Relaxed point defects in MgAl2O4 (Fd-3m)

Each is one defect in a periodic cell, named by the atoms that it adds and removes. Nearby atoms may have rearranged, and its site needn't be the most stable one. Unless it was free, the lattice is the bulk crystal's, which may come from another functional.

Mg in place of one Al atom (Al51Mg27O104, charge -1), relaxed in r2SCAN:
182
Lattice="12.1269 4.0423 0 4.0423 0 12.1269 0 -12.1269 4.0423" pbc="T T T"
Al 6.06 2.018 0.002
Mg 9.086 1.013 1.014
O 1.912 -2.123 1.917
O 9.991 -2.132 1.912
O 4.158 0.086 1.885
O 12.235 0.121 1.918
Al 2.021 -4.036 2.024
Al 8.084 -2.021 2.022
Al 6.059 0.003 2.02
Al 12.125 2.026 2.027
O 3.935 -4.148 2.134
O 6.177 -1.913 2.133
O 7.974 -0.111 2.134
O 10.209 2.128 2.131
Mg 7.076 -5.049 3.038
Mg 3.033 -0.992 3.035
Mg 11.112 -1.005 3.025
O 6.178 -8.194 3.934
O 12.008 -5.957 3.919
O 3.932 -5.948 3.932
O 10.208 -4.152 3.918
O 2.131 -4.149 3.931
O 7.976 -1.912 3.933
O 6.174 -0.111 3.934
O 12.005 2.125 3.936
Al 8.084 -8.085 4.045
Al 2.017 -6.067 4.04
Al 10.104 -6.064 4.038
Al 4.042 -4.04 4.045
Al 12.12 -4.038 4.029
Al 6.063 -2.017 4.043
Al 8.08 0 4.045
Al 10.097 2.019 4.042
O 4.158 -10.242 4.127
O 1.885 -7.97 4.127
O 9.996 -7.977 4.149
O 8.197 -6.174 4.149
O 12.229 -2.119 4.143
O 5.953 -3.927 4.151
O 4.152 -2.126 4.151
O 1.882 0.086 4.16
O 9.992 0.108 4.151
O 8.191 1.907 4.154
Mg 0.988 -11.138 5.031
Mg 9.105 -3.028 5.048
Mg 5.046 1.018 5.049
Mg 5.045 -7.08 5.059
Mg 13.137 1.012 5.05
O 5.956 -10.22 5.949
O 1.906 -6.172 5.946
O 10.001 -6.174 5.948
O 12.212 -3.927 5.924
O 3.886 -8.241 6.048
O 8.196 -7.975 5.95
O 4.152 -3.929 5.951
O 5.954 -2.127 5.952
O 8.194 0.107 5.955
O 9.995 1.906 5.954
Al 4.02 -10.113 6.057
O 2.097 -10.03 6.14
Al 2.013 -8.107 6.056
Al 10.101 -8.085 6.066
Al 8.086 -6.06 6.066
Al 6.067 -4.043 6.067
Al 4.043 -2.021 6.064
Al 12.13 -2.024 6.058
Al 10.106 0 6.064
O 12.005 -8.2 6.175
O 6.18 -5.948 6.17
O 7.983 -4.146 6.159
O 2.131 -1.915 6.175
O 10.216 -1.906 6.173
O 3.933 -0.114 6.175
O 12.017 -0.107 6.172
Mg 7.068 -9.088 7.082
Mg 3.038 -5.06 7.078
Mg 11.131 -5.054 7.073
Mg 7.075 -1.012 7.076
O 3.886 -10.123 7.929
O 2.005 -8.242 7.928
O 10.201 -8.201 7.978
O 8 -5.928 7.967
O 6.203 -4.129 7.967
O 3.933 -1.916 7.975
O 12.02 -1.907 7.973
O 10.22 -0.107 7.975
Al 2.014 -10.113 8.064
Mg 4.043 -8.085 8.085
Al 12.113 -8.091 8.093
Al 6.071 -6.057 8.106
Al 8.098 -4.036 8.077
Al 10.115 -2.019 8.084
Al 4.043 -0.002 8.082
Al 12.132 0 8.082
Al 14.149 2.018 8.084
O 6.08 -7.928 8.241
O 12.211 -6.2 8.202
O 4.199 -6.047 8.24
O 10.01 -3.926 8.191
O 8.207 -2.126 8.19
O 5.954 0.107 8.196
O 14.038 0.112 8.193
O 12.236 1.912 8.194
Mg 9.08 -7.073 9.097
Mg 5.052 -3.051 9.091
Mg 13.144 -3.039 9.088
Mg 9.099 1.005 9.103
O 12.228 -7.981 10.01
O 14.032 -6.179 10
O 5.987 -6.139 10.03
O 8.206 -3.927 9.994
O 10.003 -2.128 9.996
O 4.149 0.105 9.993
O 12.238 0.112 9.993
O 14.035 1.913 9.994
Al 8.081 -10.102 10.112
Al 6.071 -8.062 10.114
Al 14.144 -8.084 10.102
O 4.198 -7.929 10.121
Al 4.065 -6.057 10.112
Al 12.125 -6.067 10.103
Al 10.111 -4.043 10.103
Al 8.086 -2.026 10.1
Al 6.063 -0.007 10.103
Al 14.153 -0.002 10.107
Al 12.128 2.021 10.105
O 6.178 -9.997 10.223
O 8 -8.199 10.246
O 10.211 -5.954 10.221
O 12.016 -4.152 10.218
O 3.927 -4.128 10.242
O 6.172 -1.919 10.21
O 14.256 -1.906 10.22
O 7.977 -0.121 10.209
O 10.22 2.132 10.215
Mg 3.039 -9.09 11.11
Mg 11.106 -9.099 11.121
Mg 7.097 -5.031 11.139
Mg 11.126 -1.013 11.112
Mg 15.158 3.027 11.114
O 7.982 -10.008 12.026
O 6.2 -8.2 12.043
O 14.258 -8.2 12.018
O 12.014 -5.952 12.02
O 3.927 -5.927 12.042
O 10.215 -4.149 12.02
O 7.978 -1.919 12.009
O 6.171 -0.12 12.008
O 14.244 -0.103 12.023
O 12.018 2.132 12.015
Al 6.067 -10.103 12.129
Al 8.092 -8.089 12.141
Al 10.107 -6.063 12.131
Al 4.037 -4.035 12.135
Al 12.127 -4.042 12.124
Al 6.064 -2.021 12.127
Al 14.152 -2.018 12.125
Al 8.09 -0.008 12.119
O 4.152 -10.221 12.238
O 5.956 -3.923 12.246
O 14.034 -3.932 12.235
O 4.15 -2.124 12.245
O 12.236 -2.131 12.239
O 10.01 0.104 12.231
O 10.003 -7.975 12.251
O 8.204 -6.17 12.251
Mg 5.054 -7.073 13.125
Mg 13.136 -7.077 13.131
Mg 9.096 -3.027 13.141
O 5.952 -10.222 14.043
O 10.002 -6.17 14.046
O 12.233 -3.932 14.036
Al 4.041 -10.107 14.142
O 8.202 -7.975 14.053
Al 14.145 -4.044 14.139
O 3.925 -8.194 14.244
Al 10.109 -8.083 14.157
Al 8.086 -6.063 14.155
O 14.252 -5.957 14.25
O 12.021 -8.194 14.259
O 6.174 -5.947 14.254
Mg 7.072 -9.096 15.171
